Relaxed structures: Pnma Ni3B(011) on Pca21 ZrO2(100)

2 cells of Ni3B(011) on 3 of ZrO2(100), with [100] along [010]; the film is strained by −1.5% and −2.7% in the plane and +2.6% along its normal. The learned potential PET-MAD placed the film on the substrate, for up to three pairs of terminations. DFT then relaxed up to 6 Å on each side of the interface, with the rest of the substrate held and the rest of the film rigid, and the same atoms of each slab alone.

The strained slab of Pnma Ni3B(011) alone (32 B and 96 Ni atoms), relaxed in r2SCAN+rVV10:
128
Lattice="5.0641 0 0 0 15.2562 0 0 0 26.88" pbc="T T F"
Ni 1.537 1.633 6.707
Ni 3.982 5.447 6.708
Ni 1.537 9.261 6.708
Ni 3.983 13.075 6.709
Ni 4.831 0.04 6.899
Ni 0.689 3.854 6.899
Ni 4.831 7.668 6.899
Ni 0.689 11.482 6.899
B 3.413 1.359 7.174
B 2.107 5.174 7.175
B 3.412 8.988 7.174
B 2.107 12.802 7.173
Ni 3.051 3.376 7.433
Ni 2.468 7.19 7.432
Ni 3.051 11.004 7.432
Ni 2.468 14.818 7.43
Ni 4.884 2.071 8.278
Ni 0.636 5.885 8.279
Ni 4.883 9.7 8.278
Ni 0.637 13.513 8.279
B 0.916 0.357 8.491
B 4.603 4.172 8.491
B 0.916 7.987 8.491
B 4.602 11.801 8.49
Ni 2.413 1.592 8.953
Ni 3.106 5.407 8.954
Ni 2.414 9.221 8.953
Ni 3.105 13.035 8.954
Ni 1.345 3.759 9.325
Ni 4.174 7.573 9.324
Ni 1.345 11.386 9.325
Ni 4.173 15.201 9.324
Ni 3.888 3.24 10.166
Ni 1.631 7.054 10.167
Ni 3.888 10.868 10.166
Ni 1.631 14.682 10.167
Ni 0.576 1.572 10.549
Ni 4.944 5.386 10.55
Ni 0.576 9.2 10.549
Ni 4.943 13.014 10.55
B 2.088 2.811 10.907
B 3.431 6.625 10.907
B 2.088 10.439 10.907
B 3.431 14.253 10.907
Ni 3.104 1.117 11.222
Ni 2.415 4.932 11.223
Ni 3.104 8.746 11.222
Ni 2.415 12.56 11.222
Ni 0.564 3.567 11.954
Ni 4.955 7.382 11.953
Ni 0.564 11.196 11.954
Ni 4.955 15.01 11.953
B 4.62 1.861 12.279
B 0.9 5.676 12.28
B 4.62 9.489 12.279
B 0.9 13.304 12.28
Ni 3.118 3.112 12.63
Ni 2.403 6.925 12.631
Ni 3.118 10.74 12.63
Ni 2.403 14.553 12.631
Ni 1.363 1.462 13.005
Ni 4.156 5.276 13.005
Ni 1.363 9.09 13.005
Ni 4.156 12.904 13.005
Ni 3.894 0.896 13.874
Ni 1.625 4.71 13.875
Ni 3.894 8.524 13.874
Ni 1.625 12.338 13.875
Ni 4.934 3.06 14.251
Ni 0.584 6.875 14.25
Ni 4.934 10.688 14.251
Ni 0.584 14.503 14.25
B 2.087 0.497 14.601
B 3.431 4.31 14.601
B 2.087 8.125 14.601
B 3.431 11.938 14.601
Ni 2.423 2.603 14.927
Ni 3.096 6.417 14.927
Ni 2.423 10.231 14.927
Ni 3.096 14.046 14.927
Ni 0.565 1.242 15.651
Ni 4.953 5.057 15.651
Ni 0.565 8.87 15.651
Ni 4.953 12.685 15.651
B 0.899 3.36 15.976
B 4.62 7.174 15.976
B 0.899 10.988 15.976
B 4.62 14.802 15.976
Ni 3.107 0.786 16.328
Ni 2.412 4.599 16.329
Ni 3.107 8.414 16.328
Ni 2.412 12.227 16.329
Ni 4.165 2.933 16.703
Ni 1.354 6.747 16.701
Ni 4.165 10.561 16.703
Ni 1.354 14.375 16.701
Ni 1.648 2.407 17.547
Ni 3.871 6.221 17.546
Ni 1.648 10.035 17.547
Ni 3.871 13.849 17.546
Ni 4.949 0.755 17.917
Ni 0.57 4.568 17.919
Ni 4.949 8.383 17.917
Ni 0.57 12.196 17.919
B 3.449 1.989 18.368
B 2.069 5.803 18.366
B 3.449 9.617 18.368
B 2.069 13.432 18.366
Ni 2.348 0.266 18.589
Ni 3.17 4.081 18.59
Ni 2.348 7.894 18.589
Ni 3.17 11.709 18.59
Ni 4.997 2.773 19.442
Ni 0.521 6.586 19.443
Ni 4.997 10.402 19.442
Ni 0.521 14.214 19.443
B 0.879 0.973 19.695
B 4.639 4.788 19.697
B 0.879 8.602 19.695
B 4.639 12.416 19.697
Ni 2.297 2.286 19.971
Ni 3.221 6.1 19.971
Ni 2.297 9.914 19.971
Ni 3.221 13.729 19.971
Ni 4.073 0.704 20.153
Ni 1.445 4.519 20.153
Ni 4.073 8.332 20.153
Ni 1.445 12.147 20.153

The interface (32 B, 96 Ni, 84 O and 42 Zr atoms), relaxed in r2SCAN+rVV10:
254
Lattice="5.0641 0 0 0 15.2562 0 0 0 48" pbc="T T F"
O 0.026 3.837 7.371
O 0.026 8.922 7.371
O 0.026 14.007 7.371
O 2.509 1.144 7.553
O 2.509 6.23 7.553
O 2.509 11.315 7.553
Zr 1.216 2.555 8.321
Zr 1.216 7.64 8.321
Zr 1.216 12.726 8.321
Zr 3.831 5.036 8.477
Zr 3.831 10.122 8.477
Zr 3.831 15.207 8.477
O 2.74 3.485 9.176
O 2.74 8.57 9.176
O 2.74 13.656 9.176
O 0.097 1.267 9.432
O 0.097 6.352 9.432
O 0.097 11.438 9.432
O 0.111 3.8 9.969
O 0.111 8.885 9.969
O 0.111 13.971 9.969
O 2.765 0.863 10.298
O 2.765 5.948 10.298
O 2.765 11.034 10.298
Zr 3.851 2.543 10.917
Zr 3.851 7.628 10.917
Zr 3.851 12.714 10.917
Zr 1.19 5.065 11.205
Zr 1.19 10.15 11.205
Zr 1.19 15.236 11.205
O 2.205 3.311 11.8
O 2.205 8.397 11.8
O 2.205 13.482 11.8
O 4.886 1.264 12.219
O 4.886 6.349 12.219
O 4.886 11.434 12.219
O 4.88 3.803 12.54
O 4.88 8.888 12.54
O 4.88 13.974 12.54
O 2.175 0.709 13.011
O 2.175 5.795 13.011
O 2.175 10.88 13.011
Zr 1.179 2.551 13.547
Zr 1.179 7.636 13.547
Zr 1.179 12.722 13.547
Zr 3.885 0.008 13.872
Zr 3.885 5.094 13.872
Zr 3.885 10.179 13.872
O 2.889 3.252 14.408
O 2.889 8.337 14.408
O 2.889 13.423 14.408
O 0.195 1.272 14.935
O 0.195 6.357 14.935
O 0.195 11.442 14.935
O 0.195 3.814 15.12
O 0.195 8.9 15.12
O 0.195 13.985 15.12
O 2.889 0.709 15.647
O 2.889 5.795 15.647
O 2.889 10.88 15.647
Zr 3.885 2.551 16.183
Zr 3.885 7.636 16.183
Zr 3.885 12.722 16.183
Zr 1.179 0.008 16.508
Zr 1.179 5.094 16.508
Zr 1.179 10.179 16.508
O 2.175 3.252 17.044
O 2.175 8.337 17.044
O 2.175 13.423 17.044
O 4.869 1.272 17.571
O 4.869 6.357 17.571
O 4.869 11.442 17.571
O 4.869 3.814 17.756
O 4.869 8.9 17.756
O 4.869 13.985 17.756
O 2.175 0.709 18.283
O 2.175 5.795 18.283
O 2.175 10.88 18.283
Zr 1.179 2.551 18.819
Zr 1.179 7.636 18.819
Zr 1.179 12.722 18.819
Zr 3.885 0.008 19.143
Zr 3.885 5.094 19.143
Zr 3.885 10.179 19.143
O 2.889 3.252 19.68
O 2.889 8.337 19.68
O 2.889 13.423 19.68
O 0.181 1.272 20.169
O 0.197 6.341 20.178
O 0.199 11.438 20.171
O 0.182 8.887 20.425
O 0.19 13.99 20.417
O 0.177 3.812 20.486
O 2.864 0.746 20.916
O 2.875 5.799 20.906
O 2.89 10.941 20.912
Zr 3.86 2.542 21.498
Zr 3.91 7.581 21.482
Zr 3.884 12.739 21.454
Zr 1.191 10.187 21.731
Zr 1.16 0.031 21.767
Zr 1.219 5.063 21.831
O 2.323 8.501 22.315
O 2.264 13.53 22.345
O 2.209 3.28 22.432
O 4.853 1.252 22.748
O 4.992 6.363 22.796
O 4.905 11.469 22.769
O 5.024 8.924 23.104
O 4.988 13.992 23.119
O 4.877 3.804 23.317
O 2.359 6.047 23.447
O 2.132 0.764 23.593
O 2.134 10.9 23.566
Zr 1.345 7.69 24.121
Zr 1.208 12.648 24.132
Zr 3.854 10.175 24.246
Zr 1.177 2.475 24.281
Zr 3.739 15.136 24.316
Zr 3.847 5.172 24.458
O 3.011 13.257 24.775
O 3.043 8.432 24.863
O 2.322 3.932 25.096
O 4.819 1.271 25.262
O 0.166 6.488 25.367
O 0.063 11.372 25.465
Ni 3.326 1.62 26.532
Ni 2.276 5.159 26.629
Ni 3.228 9.177 26.578
B 4.766 10.57 26.631
Ni 2.518 13.131 26.556
B 0.752 6.7 26.657
Ni 5.016 12.802 26.909
B 1.078 14.379 26.943
Ni 0.787 1.214 26.964
Ni 0.613 8.815 27.093
B 4.66 2.881 27.175
Ni 4.946 4.834 27.22
Ni 2.337 7.314 27.806
Ni 3.283 11.216 27.891
Ni 2.552 15.089 27.945
Ni 3.139 3.568 28.079
B 2.21 1.816 28.203
B 3.431 5.687 28.215
B 2.131 9.537 28.203
B 3.562 13.304 28.27
Ni 0.635 10.837 28.448
Ni 4.947 6.933 28.456
Ni 5.012 14.62 28.504
Ni 0.772 3.113 28.615
Ni 3.943 9.083 28.936
Ni 1.709 12.95 28.876
Ni 4.044 1.508 28.956
Ni 1.649 5.301 29.019
Ni 1.464 0.923 29.85
Ni 1.408 8.54 29.77
Ni 4.226 4.763 29.859
Ni 4.218 12.343 29.854
Ni 3.174 6.921 30.157
Ni 2.435 10.7 30.169
Ni 3.222 14.512 30.2
Ni 2.486 3.065 30.274
B 4.713 0.514 30.547
B 4.679 8.168 30.545
B 0.978 11.982 30.51
B 0.973 4.326 30.587
Ni 5.03 10.262 30.84
Ni 0.656 14.067 30.843
Ni 5.037 2.633 30.889
Ni 0.62 6.474 30.865
Ni 3.193 1.251 31.616
Ni 2.498 5.105 31.607
Ni 3.157 8.905 31.593
Ni 2.494 12.703 31.602
B 3.51 3.381 31.927
B 2.167 7.194 31.926
B 3.51 11.009 31.927
B 2.167 14.822 31.926
Ni 0.663 0.817 32.277
Ni 5.013 4.63 32.278
Ni 0.663 8.445 32.277
Ni 5.013 12.258 32.278
Ni 1.702 2.981 32.652
Ni 3.974 6.795 32.651
Ni 1.702 10.61 32.652
Ni 3.974 14.424 32.651
Ni 4.235 2.415 33.522
Ni 1.44 6.229 33.521
Ni 4.235 10.043 33.522
Ni 1.44 13.857 33.521
Ni 2.48 0.765 33.898
Ni 3.194 4.58 33.897
Ni 2.48 8.393 33.898
Ni 3.194 12.208 33.897
B 0.977 2.015 34.248
B 4.697 5.83 34.248
B 0.977 9.643 34.248
B 4.697 13.458 34.248
Ni 5.033 0.308 34.573
Ni 0.642 4.122 34.573
Ni 5.033 7.936 34.573
Ni 0.642 11.751 34.573
Ni 2.501 2.764 35.304
Ni 3.174 6.578 35.306
Ni 2.501 10.392 35.304
Ni 3.174 14.206 35.306
B 3.51 1.066 35.623
B 2.165 4.879 35.624
B 3.51 8.694 35.623
B 2.165 12.507 35.624
Ni 5.021 2.304 35.978
Ni 0.656 6.119 35.976
Ni 5.021 9.932 35.978
Ni 0.656 13.747 35.976
Ni 3.965 4.462 36.349
Ni 3.965 12.09 36.349
Ni 1.712 0.647 36.354
Ni 1.712 8.275 36.354
Ni 4.248 0.101 37.199
Ni 1.43 3.915 37.2
Ni 4.248 7.729 37.199
Ni 1.43 11.543 37.2
Ni 3.192 2.268 37.582
Ni 2.485 6.082 37.581
Ni 3.192 9.896 37.582
Ni 2.485 13.71 37.581
B 4.687 3.513 37.98
B 0.987 7.325 37.985
B 4.687 11.142 37.98
B 0.987 14.953 37.985
Ni 0.672 1.789 38.242
Ni 4.999 5.603 38.24
Ni 0.672 9.417 38.242
Ni 4.999 13.231 38.24
Ni 2.543 0.451 39.065
Ni 3.133 4.264 39.072
Ni 2.543 8.079 39.065
Ni 3.133 11.892 39.072
B 2.21 2.522 39.332
B 3.464 6.335 39.335
B 2.21 10.15 39.332
B 3.464 13.963 39.335
Ni 0.728 3.802 39.653
Ni 4.944 7.616 39.654
Ni 0.728 11.43 39.653
Ni 4.944 15.244 39.654
Ni 4.046 2.198 39.923
Ni 1.626 6.015 39.919
Ni 4.046 9.826 39.923
Ni 1.626 13.643 39.919
Ni 1.219 1.646 40.701
Ni 4.457 5.462 40.703
Ni 1.219 9.274 40.701
Ni 4.457 13.09 40.703

The strained slab of Pnma Ni3B(011) alone (32 B and 96 Ni atoms), relaxed in r2SCAN+rVV10:
128
Lattice="5.0641 0 0 0 15.2562 0 0 0 28" pbc="T T F"
Ni 3.099 1.839 6.928
Ni 2.316 5.654 6.928
Ni 3.099 9.467 6.929
Ni 2.315 13.282 6.928
B 4.505 3.065 7.351
B 0.909 6.879 7.351
B 4.506 10.693 7.351
B 0.909 14.508 7.351
Ni 0.525 1.388 7.484
Ni 4.89 5.202 7.485
Ni 0.525 9.017 7.484
Ni 4.89 12.831 7.484
Ni 2.391 0.058 8.279
Ni 3.023 3.872 8.278
Ni 2.39 7.686 8.28
Ni 3.024 11.5 8.278
B 2.034 2.114 8.57
B 3.38 5.928 8.57
B 2.034 9.742 8.571
B 3.38 13.556 8.57
Ni 0.583 3.421 8.865
Ni 4.831 7.236 8.865
Ni 0.583 11.05 8.865
Ni 4.831 14.864 8.865
Ni 3.872 1.779 9.3
Ni 1.542 5.593 9.3
Ni 3.872 9.407 9.3
Ni 1.543 13.221 9.3
Ni 1.314 1.193 10.188
Ni 4.1 5.007 10.188
Ni 1.314 8.821 10.188
Ni 4.1 12.635 10.188
Ni 2.34 3.356 10.557
Ni 3.075 7.17 10.557
Ni 2.34 10.984 10.557
Ni 3.075 14.798 10.557
B 4.565 0.806 10.904
B 0.849 4.62 10.904
B 4.565 8.434 10.904
B 0.849 12.248 10.904
Ni 4.905 2.913 11.208
Ni 0.509 6.727 11.209
Ni 4.905 10.542 11.209
Ni 0.509 14.355 11.209
Ni 3.045 1.546 11.959
Ni 2.369 5.36 11.959
Ni 3.045 9.174 11.959
Ni 2.369 12.988 11.959
B 3.379 3.655 12.279
B 2.035 7.469 12.278
B 3.379 11.283 12.279
B 2.035 15.097 12.278
Ni 0.532 1.091 12.629
Ni 4.882 4.904 12.63
Ni 0.532 8.719 12.629
Ni 4.882 12.532 12.63
Ni 1.571 3.256 13.005
Ni 3.842 7.07 13.004
Ni 1.571 10.884 13.005
Ni 3.842 14.698 13.004
Ni 4.104 2.689 13.874
Ni 1.309 6.503 13.873
Ni 4.104 10.318 13.874
Ni 1.309 14.131 13.873
Ni 2.349 1.04 14.25
Ni 3.063 4.854 14.25
Ni 2.349 8.668 14.25
Ni 3.063 12.482 14.25
B 0.846 2.289 14.6
B 4.566 6.105 14.6
B 0.846 9.917 14.6
B 4.566 13.733 14.6
Ni 4.902 0.582 14.926
Ni 0.511 4.397 14.926
Ni 4.902 8.21 14.926
Ni 0.511 12.025 14.926
Ni 2.37 3.039 15.657
Ni 3.043 6.852 15.658
Ni 2.37 10.667 15.657
Ni 3.043 14.48 15.658
B 3.379 1.341 15.976
B 2.034 5.154 15.977
B 3.379 8.969 15.976
B 2.034 12.782 15.977
Ni 4.89 2.578 16.331
Ni 0.525 6.393 16.329
Ni 4.89 10.206 16.331
Ni 0.525 14.021 16.329
Ni 1.581 0.922 16.706
Ni 3.834 4.736 16.702
Ni 1.581 8.55 16.706
Ni 3.834 12.364 16.702
Ni 4.117 0.375 17.551
Ni 1.299 4.189 17.553
Ni 4.117 8.004 17.551
Ni 1.299 11.817 17.553
Ni 3.061 2.542 17.935
Ni 2.354 6.356 17.933
Ni 3.061 10.171 17.935
Ni 2.354 13.984 17.933
B 4.556 3.788 18.333
B 0.856 7.599 18.337
B 4.556 11.416 18.333
B 0.856 15.227 18.337
Ni 0.541 2.063 18.594
Ni 4.868 5.877 18.592
Ni 0.541 9.691 18.594
Ni 4.868 13.505 18.592
Ni 2.411 0.725 19.418
Ni 3.002 4.538 19.424
Ni 2.411 8.353 19.418
Ni 3.002 12.166 19.424
B 2.079 2.797 19.684
B 3.333 6.609 19.687
B 2.079 10.425 19.684
B 3.333 14.237 19.687
Ni 4.813 0.262 20.006
Ni 0.597 4.076 20.005
Ni 4.813 7.89 20.006
Ni 0.597 11.704 20.005
Ni 3.915 2.473 20.275
Ni 1.495 6.289 20.271
Ni 3.915 10.101 20.275
Ni 1.495 13.917 20.271
Ni 1.088 1.921 21.053
Ni 4.326 5.737 21.055
Ni 1.088 9.549 21.053
Ni 4.326 13.365 21.055

The interface (32 B, 96 Ni, 84 O and 42 Zr atoms), relaxed in r2SCAN+rVV10:
254
Lattice="5.0641 0 0 0 15.2562 0 0 0 48" pbc="T T F"
O 0.026 3.837 7.05
O 0.026 8.922 7.05
O 0.026 14.007 7.05
O 2.509 1.144 7.233
O 2.509 6.23 7.233
O 2.509 11.315 7.233
Zr 1.216 2.555 8
Zr 1.216 7.64 8
Zr 1.216 12.726 8
Zr 3.831 5.036 8.156
Zr 3.831 10.122 8.156
Zr 3.831 15.207 8.156
O 2.74 3.485 8.855
O 2.74 8.57 8.855
O 2.74 13.656 8.855
O 0.097 1.267 9.111
O 0.097 6.352 9.111
O 0.097 11.438 9.111
O 0.111 3.8 9.648
O 0.111 8.885 9.648
O 0.111 13.971 9.648
O 2.765 0.863 9.977
O 2.765 5.948 9.977
O 2.765 11.034 9.977
Zr 3.851 2.543 10.597
Zr 3.851 7.628 10.597
Zr 3.851 12.714 10.597
Zr 1.19 5.065 10.884
Zr 1.19 10.15 10.884
Zr 1.19 15.236 10.884
O 2.205 3.311 11.48
O 2.205 8.397 11.48
O 2.205 13.482 11.48
O 4.886 1.264 11.898
O 4.886 6.349 11.898
O 4.886 11.434 11.898
O 4.88 3.803 12.219
O 4.88 8.888 12.219
O 4.88 13.974 12.219
O 2.175 0.709 12.69
O 2.175 5.795 12.69
O 2.175 10.88 12.69
Zr 1.179 2.551 13.226
Zr 1.179 7.636 13.226
Zr 1.179 12.722 13.226
Zr 3.885 0.008 13.551
Zr 3.885 5.094 13.551
Zr 3.885 10.179 13.551
O 2.889 3.252 14.087
O 2.889 8.337 14.087
O 2.889 13.423 14.087
O 0.195 1.272 14.614
O 0.195 6.357 14.614
O 0.195 11.442 14.614
O 0.195 3.814 14.799
O 0.195 8.9 14.799
O 0.195 13.985 14.799
O 2.889 0.709 15.326
O 2.889 5.795 15.326
O 2.889 10.88 15.326
Zr 3.885 2.551 15.862
Zr 3.885 7.636 15.862
Zr 3.885 12.722 15.862
Zr 1.179 0.008 16.187
Zr 1.179 5.094 16.187
Zr 1.179 10.179 16.187
O 2.175 3.252 16.723
O 2.175 8.337 16.723
O 2.175 13.423 16.723
O 4.869 1.272 17.25
O 4.869 6.357 17.25
O 4.869 11.442 17.25
O 4.869 3.814 17.435
O 4.869 8.9 17.435
O 4.869 13.985 17.435
O 2.175 0.709 17.962
O 2.175 5.795 17.962
O 2.175 10.88 17.962
Zr 1.179 2.551 18.498
Zr 1.179 7.636 18.498
Zr 1.179 12.722 18.498
Zr 3.885 0.008 18.823
Zr 3.885 5.094 18.823
Zr 3.885 10.179 18.823
O 2.889 3.252 19.359
O 2.889 8.337 19.359
O 2.889 13.423 19.359
O 0.193 1.264 19.842
O 0.191 6.354 19.851
O 0.193 11.433 19.859
O 0.178 3.818 20.118
O 0.178 8.898 20.143
O 0.19 13.979 20.116
O 2.874 0.752 20.561
O 2.878 5.837 20.593
O 2.873 10.914 20.593
Zr 3.903 12.691 21.149
Zr 3.856 2.545 21.152
Zr 3.883 7.619 21.163
Zr 1.207 0.015 21.427
Zr 1.205 5.092 21.452
Zr 1.203 10.163 21.475
O 2.212 3.353 22.019
O 2.255 8.419 22.039
O 2.27 13.523 22.022
O 4.949 1.275 22.4
O 4.949 6.364 22.447
O 4.947 11.433 22.468
O 4.87 3.81 22.811
O 4.924 14.003 22.829
O 4.966 8.929 22.935
O 2.336 0.92 23.148
O 2.291 11.013 23.225
O 2.276 5.925 23.257
Zr 1.136 2.461 23.778
Zr 1.273 12.721 23.79
Zr 1.243 7.595 23.852
Zr 3.825 15.222 24.045
Zr 3.925 5.115 24.075
Zr 3.868 10.224 24.15
O 2.648 3.577 24.721
O 2.768 8.553 24.726
O 2.504 13.915 24.728
O 0.102 1.115 24.975
O 0.039 6.461 25.036
O 4.781 11.988 25.076
Ni 1.137 4.049 25.845
Ni 1.224 11.186 25.955
Ni 3.608 3.483 26.472
Ni 0.357 1.818 26.717
Ni 2.939 8.65 26.67
Ni 3.651 10.978 26.672
Ni 4.691 13.209 26.746
Ni 4.753 5.775 26.795
Ni 0.413 9.183 26.846
B 1.819 2.954 27.342
B 3.195 6.812 27.28
Ni 2.878 1.251 27.449
Ni 2.223 12.864 27.372
B 3.317 14.468 27.379
B 1.937 10.234 27.505
Ni 2.193 5.247 27.573
Ni 4.839 0.014 28.17
Ni 0.276 3.876 28.188
Ni 0.377 11.421 28.242
Ni 4.573 7.682 28.317
B 4.149 9.695 28.263
B 4.38 2.094 28.412
B 0.692 13.502 28.453
B 0.653 5.996 28.584
Ni 2.084 7.376 28.756
Ni 2.936 3.369 28.891
Ni 2.121 14.807 28.879
Ni 2.879 11.063 28.971
Ni 1.132 1.775 29.186
Ni 3.899 5.572 29.249
Ni 3.944 13.212 29.217
Ni 1.02 9.417 29.285
Ni 3.676 1.201 30.088
Ni 1.384 5.002 30.134
Ni 3.639 8.906 30.109
Ni 1.366 12.661 30.137
Ni 4.707 3.369 30.51
Ni 0.364 7.189 30.505
Ni 4.693 11.027 30.534
Ni 0.344 14.822 30.515
B 1.851 0.831 30.82
B 1.851 8.463 30.842
B 3.198 4.622 30.864
B 3.184 12.286 30.851
Ni 2.865 6.762 31.124
Ni 2.187 2.913 31.164
Ni 2.177 10.563 31.198
Ni 2.861 14.377 31.161
Ni 0.323 1.569 31.904
Ni 4.714 5.382 31.905
Ni 0.323 9.197 31.904
Ni 4.714 13.01 31.905
B 0.657 3.676 32.23
B 4.378 7.49 32.231
B 0.657 11.304 32.23
B 4.378 15.118 32.231
Ni 2.875 1.111 32.582
Ni 2.16 4.926 32.581
Ni 2.875 8.739 32.582
Ni 2.16 12.554 32.581
Ni 3.915 3.277 32.956
Ni 1.122 7.091 32.956
Ni 3.915 10.905 32.956
Ni 1.122 14.719 32.956
Ni 1.384 2.71 33.825
Ni 3.653 6.524 33.826
Ni 1.384 10.338 33.825
Ni 3.653 14.153 33.826
Ni 4.694 1.061 34.201
Ni 0.344 4.875 34.202
Ni 4.694 8.689 34.201
Ni 0.344 12.503 34.202
B 3.191 2.312 34.552
B 1.847 6.124 34.552
B 3.191 9.94 34.552
B 1.847 13.752 34.552
Ni 2.182 0.604 34.878
Ni 2.855 4.417 34.878
Ni 2.182 8.232 34.878
Ni 2.855 12.045 34.878
Ni 4.716 3.055 35.605
Ni 0.315 6.871 35.603
Ni 4.716 10.684 35.605
Ni 0.315 14.499 35.603
B 0.653 1.352 35.932
B 4.374 5.16 35.945
B 0.653 8.98 35.932
B 4.374 12.789 35.945
Ni 2.16 2.606 36.258
Ni 2.876 6.414 36.29
Ni 2.16 10.233 36.258
Ni 2.876 14.042 36.29
Ni 1.121 4.762 36.63
Ni 1.121 12.39 36.63
Ni 3.916 0.952 36.66
Ni 3.916 8.58 36.66
Ni 1.38 0.382 37.506
Ni 3.663 4.178 37.538
Ni 1.38 8.011 37.506
Ni 3.663 11.806 37.538
Ni 0.386 2.562 37.905
Ni 4.708 6.348 37.892
Ni 0.386 10.19 37.905
Ni 4.708 13.976 37.892
B 1.83 3.84 38.253
B 3.206 7.61 38.281
B 1.83 11.468 38.253
B 3.206 15.238 38.281
Ni 2.785 2.084 38.543
Ni 2.11 5.888 38.544
Ni 2.785 9.712 38.543
Ni 2.11 13.516 38.544
Ni 4.695 0.826 39.328
Ni 4.695 8.454 39.328
B 4.304 2.833 39.462
Ni 0.313 4.461 39.459
B 4.304 10.461 39.462
Ni 0.313 12.089 39.459
B 0.615 6.704 39.619
B 0.615 14.332 39.619
Ni 2.121 0.308 39.916
Ni 2.899 4.086 39.935
Ni 2.121 7.936 39.916
Ni 2.899 11.714 39.935
Ni 3.857 6.292 40.17
Ni 3.857 13.92 40.17
Ni 1.595 5.825 40.993
Ni 1.595 13.453 40.993

The strained slab of Pnma Ni3B(011) alone (32 B and 96 Ni atoms), relaxed in r2SCAN+rVV10:
128
Lattice="5.0641 0 0 0 15.2562 0 0 0 28.8" pbc="T T F"
Ni 0.999 3.975 6.785
Ni 0.998 11.604 6.785
Ni 3.812 3.496 7.621
Ni 3.814 11.124 7.623
Ni 4.761 5.702 7.848
Ni 4.762 13.33 7.849
Ni 0.481 1.857 7.86
Ni 0.483 9.485 7.86
B 1.982 3.101 8.159
B 1.983 10.73 8.159
Ni 2.267 5.335 8.332
B 3.351 6.957 8.309
Ni 2.268 12.963 8.331
B 3.351 14.585 8.308
Ni 2.957 1.35 8.458
Ni 2.957 8.978 8.459
Ni 4.863 0.089 9.234
Ni 0.473 3.903 9.24
Ni 4.863 7.717 9.234
Ni 0.475 11.531 9.241
B 4.452 2.197 9.484
B 0.751 5.958 9.532
B 4.452 9.825 9.482
B 0.752 13.587 9.532
Ni 2.95 3.454 9.893
Ni 2.2 7.247 9.863
Ni 2.95 11.082 9.894
Ni 2.201 14.876 9.863
Ni 3.982 5.62 10.248
Ni 3.982 13.247 10.248
Ni 1.214 1.794 10.28
Ni 1.213 9.422 10.281
Ni 3.737 1.233 11.12
Ni 3.736 8.862 11.119
Ni 1.462 5.045 11.16
Ni 1.463 12.674 11.16
Ni 4.771 3.393 11.51
Ni 0.426 7.205 11.521
Ni 4.771 11.021 11.51
Ni 0.426 14.833 11.521
B 1.931 0.83 11.867
B 3.275 4.648 11.857
B 1.931 8.457 11.867
B 3.275 12.276 11.858
Ni 2.27 2.94 12.186
Ni 2.943 6.759 12.171
Ni 2.271 10.567 12.187
Ni 2.943 14.387 12.171
Ni 0.406 1.579 12.914
Ni 4.798 5.392 12.915
Ni 0.406 9.207 12.914
Ni 4.798 13.02 12.915
B 0.741 3.686 13.239
B 4.462 7.5 13.24
B 0.741 11.314 13.239
B 4.462 15.128 13.24
Ni 2.959 1.121 13.591
Ni 2.244 4.936 13.59
Ni 2.959 8.749 13.591
Ni 2.244 12.564 13.59
Ni 3.998 3.287 13.965
Ni 1.205 7.101 13.966
Ni 3.998 10.915 13.965
Ni 1.205 14.729 13.966
Ni 1.467 2.72 14.834
Ni 3.737 6.534 14.836
Ni 1.467 10.348 14.834
Ni 3.737 14.162 14.836
Ni 4.777 1.071 15.211
Ni 0.427 4.885 15.211
Ni 4.777 8.699 15.211
Ni 0.427 12.513 15.211
B 3.274 2.321 15.561
B 1.93 6.134 15.561
B 3.274 9.95 15.561
B 1.93 13.762 15.561
Ni 2.266 0.614 15.887
Ni 2.939 4.427 15.887
Ni 2.266 8.242 15.887
Ni 2.939 12.055 15.887
Ni 4.8 3.065 16.614
Ni 0.398 6.88 16.612
Ni 4.8 10.693 16.614
Ni 0.398 14.509 16.612
B 0.737 1.362 16.941
B 0.737 8.99 16.941
B 4.458 5.17 16.954
B 4.458 12.798 16.954
Ni 2.244 2.615 17.268
Ni 2.959 6.424 17.3
Ni 2.244 10.243 17.268
Ni 2.959 14.052 17.3
Ni 1.204 4.772 17.639
Ni 1.204 12.4 17.639
Ni 3.999 0.962 17.669
Ni 3.999 8.59 17.669
Ni 1.463 0.392 18.515
Ni 3.747 4.188 18.547
Ni 1.463 8.021 18.515
Ni 3.747 11.816 18.547
Ni 0.469 2.571 18.915
Ni 4.791 6.358 18.902
Ni 0.469 10.2 18.915
Ni 4.791 13.986 18.902
B 1.914 3.85 19.263
B 3.29 7.62 19.291
B 1.914 11.478 19.263
B 3.29 15.248 19.291
Ni 2.869 2.094 19.552
Ni 2.193 5.898 19.553
Ni 2.869 9.722 19.552
Ni 2.193 13.526 19.553
Ni 4.778 0.836 20.337
Ni 4.778 8.464 20.337
B 4.387 2.843 20.471
Ni 0.397 4.471 20.469
B 4.387 10.471 20.471
Ni 0.397 12.099 20.469
B 0.698 6.714 20.628
B 0.698 14.342 20.628
Ni 2.204 0.318 20.926
Ni 2.982 4.096 20.945
Ni 2.204 7.946 20.926
Ni 2.982 11.724 20.945
Ni 3.94 6.302 21.179
Ni 3.94 13.93 21.179
Ni 1.678 5.835 22.003
Ni 1.678 13.463 22.003
